Relaxed structures: NbZr on amorphous HfSiO4

The learned potential PET-MAD made the oxide and the electrode by melting and quenching. DFT then relaxed the atoms toward forces of 0.1 eV/Å.

A periodic stack of oxide and electrode (Hf19Nb30O76Si19Zr29), relaxed in r2SCAN:
173
Lattice="10.5 0 0 0 10.5 0 0 0 25.8544" pbc="T T T"
O 4.993 3.936 0.01
O 7.028 5.532 0.054
Si 6.274 6.972 0.131
Si 6.605 3.979 0.24
Si 2.633 10.175 0.185
O 2.928 8.586 0.276
Si 10.045 0.057 0.72
O 10.425 6.178 0.711
O 7.257 8.068 0.739
O 6.537 0.366 0.798
Si 3.444 7.162 0.891
O 1.22 0.119 0.987
O 3.775 0.471 0.996
O 2.723 3.973 1.234
O 5.028 7.026 1.18
O 9.415 9.344 1.541
O 9.656 1.381 1.579
O 7.231 3.474 1.633
Si 5.192 0.521 1.766
O 0.066 3.477 2.194
Hf 7.535 9.374 2.165
O 2.697 6.834 2.256
Hf 0.085 5.43 2.558
O 5.217 1.814 2.682
O 5.433 9.706 2.712
Hf 0.922 1.52 2.766
Hf 8.638 2.854 2.828
Si 2.923 4.004 2.829
O 7.796 0.764 3.278
O 2.618 2.453 3.328
O 4.322 4.269 3.535
O 1.821 4.928 3.586
O 9.025 4.742 3.725
O 1.056 10.43 3.796
O 0.421 6.976 3.928
O 7.282 8.408 3.957
O 3.19 8.831 4.114
O 10.148 2.034 4.322
Hf 2.792 6.812 4.278
Hf 4.499 2.353 4.449
O 4.831 7.002 4.615
O 7.489 2.798 4.735
Hf 5.124 8.976 4.686
Si 7.369 1.138 4.799
O 5.86 0.676 5.184
O 3.322 1.031 5.418
Si 7.672 7.736 5.403
Hf 2.062 9.946 5.426
O 7.354 6.131 5.469
Si 0.047 7.173 5.484
O 9.226 8.079 5.7
O 8.497 0.569 5.812
Si 9.884 1.437 5.833
Hf 8.585 4.46 5.886
O 4.846 3.625 6.022
O 1.435 7.915 5.986
O 3.126 5.762 6.056
Hf 5.27 5.665 6.217
O 10.281 5.748 6.234
O 6.545 8.427 6.356
O 0.571 0.559 6.476
O 9.576 2.789 6.696
Zr 4.261 0.344 7.33
Zr 2.874 4.097 7.432
Zr 5.911 3.055 7.863
Zr 2.856 7.578 7.87
Zr 1.435 0.484 8.531
Zr 10.394 5.909 8.495
Zr 5.993 8.092 8.502
Zr 8.988 2.693 8.85
Zr 7.689 5.367 8.964
Nb 4.827 5.247 9.203
Zr 6.765 0.432 9.613
Nb 3.792 2.24 9.618
Nb 2.171 5.44 9.945
Nb 3.847 9.718 9.972
Zr 0.94 3.171 10.395
Nb 8.638 8.276 10.363
Nb 1.292 8.396 10.398
Nb 10.024 0.375 10.693
Nb 6.453 3.14 10.718
Nb 3.822 7.139 10.976
Nb 6.63 5.893 11.448
Nb 2.09 0.872 11.58
Zr 9.909 5.951 11.595
Nb 5.955 8.845 11.617
Nb 4.937 1.04 12.025
Nb 8.837 3.088 11.979
Zr 3.655 4.05 12.109
Nb 7.961 0.488 12.421
Nb 0.108 8.961 12.734
Nb 7.921 7.981 13.04
Zr 3.328 9.227 13.198
Zr 2.11 6.592 13.442
Nb 5.202 6.534 13.646
Zr 6.002 3.2 13.694
Zr 0.404 4.009 13.755
Zr 0.361 1.037 13.946
Nb 7.97 5.173 13.919
Nb 6.02 10.247 14.371
Zr 3.372 1.51 14.463
Nb 9.885 6.876 14.734
Nb 8.954 9.772 15.043
Zr 8.24 2.133 15.161
Zr 3.381 4.323 15.335
Nb 6.975 7.6 15.7
Zr 1.461 9.116 15.781
Nb 3.963 7.32 16.001
Nb 0.762 3.065 16.285
Zr 5.99 4.999 16.398
Nb 1.383 6.024 16.526
Zr 8.976 4.804 16.747
Nb 4.348 9.883 16.678
Zr 5.358 2.077 16.789
Nb 7.141 9.989 17.001
Zr 9.99 0.777 17.403
Nb 2.556 1.534 17.398
Zr 9.476 8.129 17.422
Nb 3.58 5.25 18.165
Zr 5.77 7.225 18.43
Zr 2.554 7.996 18.465
Hf 0.455 3.473 19.003
O 9.189 4.656 18.987
O 9.966 1.706 19.379
O 2.246 2.215 19.379
O 9.219 7.358 19.47
Si 8.582 5.824 19.891
O 6.984 5.984 19.925
O 3.707 4.222 20.166
O 7.681 0.994 20.4
O 5.922 2.946 20.715
Si 2.765 3.002 20.703
Si 9.169 1.528 20.804
Hf 5.506 4.904 20.932
O 1.005 7.69 20.929
Si 9.917 7.489 20.987
O 1.377 3.801 21.152
Si 6.422 1.528 21.285
O 9.393 5.944 21.328
O 5.287 0.407 21.456
O 9.116 3.019 21.478
O 9.899 0.5 21.78
O 9.086 8.518 21.885
O 3.204 2.14 21.984
O 4.488 6.161 22.245
O 6.574 7.824 22.226
O 1.989 9.918 22.178
O 6.864 4.833 22.467
Hf 3.775 0.318 22.749
Hf 2.058 7.882 22.667
O 7.127 1.839 22.779
O 4.026 8.575 22.938
Si 5.199 7.409 22.988
Si 7.914 8.32 23.023
Hf 8.18 3.68 23.126
Hf 1.158 3.908 23.199
O 1.359 6.069 23.345
Hf 0.457 0.181 23.398
O 0.556 2.118 23.625
O 7.528 9.694 23.748
O 9.839 4.627 23.956
O 0.669 8.43 23.982
O 8.532 7.248 24.064
O 5.031 0.687 24.258
O 2.709 3.779 24.429
O 2.4 0.174 24.537
O 5.616 7.271 24.541
Hf 6.873 0.826 24.582
Hf 10.286 6.571 24.641
O 9.664 0.178 25.037
O 7.314 2.994 24.973
O 3.181 6.031 25.597
Si 3.441 4.417 25.689

A periodic stack of oxide and electrode (Hf19Nb30O76Si19Zr29), relaxed in r2SCAN:
173
Lattice="10.5 0 0 0 10.5 0 0 0 25.9041" pbc="T T T"
Si 4.345 6.158 0.148
O 6.377 1.68 0.161
Hf 6.075 3.808 0.185
O 9.242 8.817 0.211
O 9.557 1.138 0.288
O 4.184 0.441 0.423
O 5.545 7.146 0.633
O 6.373 9.627 0.744
O 1.815 9.105 0.897
O 3.054 7.072 1.032
Si 5.666 0.545 1.105
Hf 2.346 0.601 1.127
O 4.127 4.779 1.064
O 9.416 6.568 1.363
Si 5.978 8.303 1.643
Si 9.584 1.357 1.889
O 6.726 4.434 1.961
O 1.22 4.888 2.119
O 2.8 2.171 2.265
O 9.396 2.903 2.294
Hf 9.846 4.846 2.407
O 8.623 0.193 2.469
O 0.583 0.888 2.451
O 7.295 8.015 2.501
Hf 9.05 8.772 2.525
O 4.715 8.732 2.583
O 5.626 0.843 2.678
Hf 2.98 4.04 2.677
Hf 2.638 8.169 2.744
O 2.807 10.147 3.156
O 0.662 8.215 3.31
Si 6.087 4.735 3.423
O 5.643 6.317 3.573
O 4.699 3.924 3.674
Hf 1.665 1.14 4.247
O 9.83 5.495 4.238
O 3.194 6.862 4.156
Hf 4.847 10.299 4.186
O 1.91 3.402 4.378
O 7.198 4.474 4.544
O 9.119 8.858 4.514
Si 4.716 6.88 4.791
Si 0.166 8.626 4.882
O 3.488 1.093 5.042
O 5.073 8.444 5.178
O 1.044 9.928 5.3
O 5.981 0.468 5.722
Si 10.152 5.861 5.766
O 0.738 2.022 5.949
O 0.337 7.328 5.857
Si 1.582 3.447 5.977
O 5.022 5.912 6.074
O 0.652 4.717 6.421
Hf 6.89 4.888 6.485
Hf 4.578 1.872 6.652
O 6.272 2.995 6.811
O 2.939 3.318 6.833
O 8.848 5.675 6.755
Zr 5.655 9.275 7.238
Nb 7.378 1.177 7.487
Nb 2.661 10.171 7.622
Zr 10.417 1.259 7.827
Zr 4.891 6.075 8.328
Zr 9.551 4.18 8.422
Zr 7.916 6.861 8.786
Zr 2.784 2.736 9.025
Nb 6.065 3.478 8.971
Nb 8.829 9.639 8.988
Nb 4.698 0.773 9.31
Nb 0.385 8.156 9.393
Zr 3.565 8.303 9.383
Nb 1.648 0.089 9.934
Zr 2.066 5.623 9.891
Zr 8.06 1.705 10.111
Nb 6.436 9.365 10.112
Nb 7.659 4.679 10.799
Zr 0.247 2.952 10.861
Nb 10.253 5.865 10.957
Nb 4.199 4.35 11.337
Zr 5.336 7.03 11.592
Zr 8.386 7.601 11.653
Nb 4.08 9.892 11.813
Nb 2.707 1.81 11.949
Zr 10.154 10.447 11.95
Zr 5.66 2.015 11.974
Zr 2.013 7.745 12.23
Nb 8.546 2.438 12.821
Nb 1.922 4.77 12.816
Zr 7.181 9.936 12.993
Nb 6.43 4.716 13.252
Zr 9.437 5.168 13.766
Nb 0.755 2.371 13.943
Zr 9.839 8.201 14.11
Nb 4.511 8.601 14.217
Nb 4.183 5.867 14.276
Zr 1.901 10.175 14.326
Zr 3.809 3.099 14.564
Nb 7.086 7.148 14.55
Nb 4.772 0.543 14.701
Nb 6.913 2.008 14.653
Nb 9.624 0.537 15.04
Nb 1.962 7.288 15.311
Nb 1.308 4.637 15.583
Nb 6.609 4.904 16.128
Zr 7.013 9.583 16.13
Zr 9.213 3.104 16.213
Nb 9.365 6.198 16.597
Nb 4.767 7.373 16.618
Zr 1.688 1.822 16.781
Zr 10.479 9.004 16.85
Zr 5.877 2.244 17.088
Zr 3.743 4.747 17.242
Zr 3.575 9.787 17.257
Nb 1.518 6.72 17.887
Nb 0.719 4.332 18.247
Zr 6.812 6.956 18.222
Zr 8.116 4.413 18.607
Si 3.687 1.79 18.66
O 4.561 3.317 18.84
O 2.122 2.416 19.05
Si 3.877 7.494 19.051
O 3.748 9.17 19.415
O 2.37 7.049 19.949
O 4.373 1.36 20.216
O 5.077 7.054 20.187
O 7.207 3.341 20.262
O 1.461 4.645 20.602
O 10.126 2.588 20.745
Hf 5.225 3.191 20.832
Hf 1.586 2.591 21.041
Si 1.584 6.17 21.106
Hf 4.082 10.078 21.136
O 2.108 0.571 21.324
O 8.244 0.428 21.43
O 5.984 9.562 21.546
Hf 8.408 2.38 21.618
O 7.205 6.511 21.562
Si 5.613 6.557 21.636
O 0.142 6.705 21.616
O 5.177 5.001 21.88
O 3.426 3.266 21.971
O 2.795 8.793 22.138
Si 7.435 9.78 22.218
O 6.192 2.143 22.322
O 2.576 6.238 22.468
Hf 8.904 6.601 22.561
O 8.427 8.565 22.593
O 8.826 4.332 22.836
O 4.875 7.377 22.858
O 1.139 2.116 23.074
Hf 1.907 0.065 23.232
O 3.985 0.405 23.239
Si 3.273 7.608 23.214
Hf 3.859 4.536 23.547
O 8.703 1.963 23.724
O 0.1 10.03 23.818
O 7.124 10.349 23.8
Hf 5.556 1.259 23.965
Si 8.932 3.508 24.252
O 2.673 8.725 24.433
Si 1.248 2.811 24.538
O 4.811 2.993 24.536
O 8.911 6.615 24.545
O 2.305 3.99 24.578
O 3.299 6.559 24.73
Hf 9.004 10.456 24.755
O 5.321 5.333 24.918
O 10.373 3.536 25.003
O 1.739 1.45 25.333
O 7.826 3.977 25.301
O 0.748 7.128 25.438
Si 2.147 7.843 25.736
Si 9.667 7.249 25.796

A periodic stack of oxide and electrode (Hf19Nb30O76Si19Zr29), relaxed in r2SCAN:
173
Lattice="10.5 0 0 0 10.5 0 0 0 26.8833" pbc="T T T"
O 9.974 3.428 0.125
Si 9.097 8.813 0.2
O 8.896 10.432 0.416
Hf 8.169 4.06 0.526
O 1.849 0.261 0.606
O 2.283 3.03 0.561
O 6.005 7.258 0.935
O 4.614 1.603 1.046
Hf 0.732 4.428 1.212
O 3.032 7.871 1.269
O 7.578 2.153 1.477
O 6.282 4.42 1.53
O 8.879 7.908 1.495
Si 8.048 0.592 1.63
Hf 5.13 9.038 1.779
O 6.706 10.198 1.799
Hf 2.554 1.548 1.937
O 9.322 5.048 1.96
O 1.108 6.29 2.426
Hf 5.683 2.658 2.573
Si 2.565 7.047 2.617
O 3.712 10.278 2.649
Hf 5.809 5.956 2.768
O 9.117 0.589 2.924
O 1.052 3.097 2.881
O 3.699 5.908 2.946
O 3.727 2.948 3.047
Hf 9.51 6.823 3.091
O 5.356 7.952 3.426
O 1.569 0.567 3.574
O 7.521 6.632 3.676
O 2.367 8.264 3.709
O 10.055 8.648 3.826
Si 2.666 9.866 3.869
O 5.965 1.469 4.054
O 6.114 4.264 4.077
Hf 10.179 2.148 4.246
Si 9.191 9.929 4.193
O 7.675 9.571 4.441
O 8.439 3.01 4.58
Hf 2.566 3.71 4.586
O 10.032 6.06 5.018
Hf 6.634 8.047 5.136
O 3.496 10.114 5.226
O 9.799 0.464 5.328
Si 7.142 3.725 5.287
O 0.918 2.95 5.552
O 3.463 2.39 5.686
Hf 5.046 1.091 5.802
O 2.784 5.291 5.769
O 7.764 4.964 6.139
Si 8.934 6.093 6.228
O 5.126 7.068 6.194
O 5.794 9.631 6.208
O 6.194 2.906 6.338
O 8.148 7.494 6.322
O 1.763 8.317 6.497
Hf 3.852 8.651 6.786
Hf 1.438 6.395 6.859
Zr 2.135 1.987 7.426
Zr 4.408 5.632 7.503
O 9.914 5.792 7.538
Nb 9.846 0.938 7.648
Zr 6.964 10.192 7.971
Zr 1.143 9.36 8.317
Nb 10.366 3.679 8.417
Zr 5.787 2.721 8.55
Zr 3.922 0.182 9.066
Nb 2.951 7.27 9.41
Zr 2.427 4.175 9.591
Nb 8.517 1.997 9.681
Zr 7.714 5.019 9.746
Zr 10.496 6.706 9.696
Zr 5.817 8.133 9.836
Zr 1.022 1.412 10.336
Zr 9.051 9.752 10.261
Nb 6.19 0.488 10.671
Zr 4.987 5.12 10.805
Nb 3.906 2.272 11.211
Zr 10.118 4.169 11.28
Nb 0.893 8.967 11.421
Nb 8.07 7.274 11.647
Nb 6.712 2.959 11.805
Zr 3.625 9.62 11.834
Nb 2.441 6.56 11.916
Nb 5.314 7.278 12.512
Zr 9.242 1.573 12.572
Nb 2.168 3.699 12.713
Nb 10.302 6.519 12.922
Nb 7.697 5.125 13.116
Zr 6.678 9.978 13.196
Nb 1.653 0.994 13.368
Nb 4.482 1.361 13.793
Zr 9.495 9.334 13.838
Zr 4.967 4.56 14.089
Nb 1.482 8.765 14.287
Nb 7.186 2.318 14.534
Nb 10.108 3.918 14.466
Nb 4.097 8.545 14.531
Zr 2.226 5.943 14.789
Zr 7.211 7.573 15.001
Nb 2.601 2.953 15.23
Nb 9.904 6.383 15.597
Zr 0.042 1.481 15.774
Nb 5.597 10.095 15.959
Nb 6.934 4.872 16.188
Nb 8.016 0.28 16.342
Zr 2.663 0.055 16.439
Nb 5.377 2.328 16.437
Nb 10.122 8.907 16.793
Zr 5.012 7.028 16.876
Nb 3.821 4.695 16.991
Zr 8.534 3.276 17.229
Zr 1.811 7.555 17.282
Zr 0.844 4.443 17.373
Nb 7.6 8.901 17.894
Nb 2.897 2.428 17.96
Zr 8.719 6.377 18.21
Zr 0.008 0.631 18.393
O 1.072 3.824 19.753
Si 10.06 4.666 19.925
O 8.959 3.399 20.078
O 7.516 9.164 20.099
O 8.124 6.275 20.185
O 3.449 2.884 20.324
O 8.16 1.164 20.934
Si 2.248 3.87 20.875
O 5.588 0.297 20.991
O 6.413 3.14 20.952
Si 7.154 10.405 21.077
Si 7.975 2.769 21.179
O 2.769 5.371 21.239
Hf 4.913 2.085 21.507
O 10.269 5.095 21.507
Hf 7.911 7.632 21.488
O 2.826 7.955 22.13
O 1.676 3.186 22.234
Si 2.72 6.384 22.522
O 6.378 7.032 22.549
O 7.565 9.704 22.532
O 9.541 7.39 22.568
O 8.327 3.159 22.721
O 2.851 0.995 22.851
Si 10.251 5.966 22.856
O 4.149 3.131 23.175
Hf 3.207 9.543 23.245
O 6.103 1.479 23.341
O 1.31 6.122 23.328
Si 2.601 2.54 23.393
O 4.039 6.059 23.453
O 6.412 4.729 23.726
Si 5.628 6.223 23.706
O 5.04 9.385 23.886
Si 8.015 4.166 23.951
O 9.236 5.22 23.958
Hf 6.635 10.297 24.231
Hf 5.476 2.864 24.821
O 2.009 3.105 24.777
O 2.304 9.123 24.823
O 5.855 6.899 25.163
O 4.016 1.466 25.331
O 7.589 3.356 25.322
O 4.25 4.072 25.835
O 6.31 0.953 25.943
Si 2.649 3.892 26.08
O 7.774 8.452 26.054
Si 6.875 7.066 26.416
Si 4.773 0.745 26.545
O 1.796 5.202 26.536
O 7.847 5.811 26.516
O 0.091 8.573 26.535
Hf 2.009 9.018 26.747
O 4.401 9.696 26.809
